Relaxed surfaces of Mn4Tl3As4 (I4/mmm)

Miller indices refer to the conventional cell with roughly a = 4.2 Å, c = 29.1 Å. A slab's termination, or an adsorbate's site, needn't be the most stable one. Unless it was free, the lattice is the bulk crystal's, which may come from another functional.

A (001) slab (4 As, 4 Mn and 3 Tl atoms), relaxed in r2SCAN:
11
Lattice="4.2373 0 0 0 4.2373 0 0 0 26.2588" pbc="T T F"
Tl 0 0 7.219
As 2.119 2.119 8.612
Mn 2.119 0 10.041
Mn 0 2.119 10.042
As 0 0 11.384
Tl 2.119 2.119 13.129
As 0 0 14.875
Mn 2.119 0 16.217
Mn 0 2.119 16.217
As 2.119 2.119 17.647
Tl 0 0 19.04
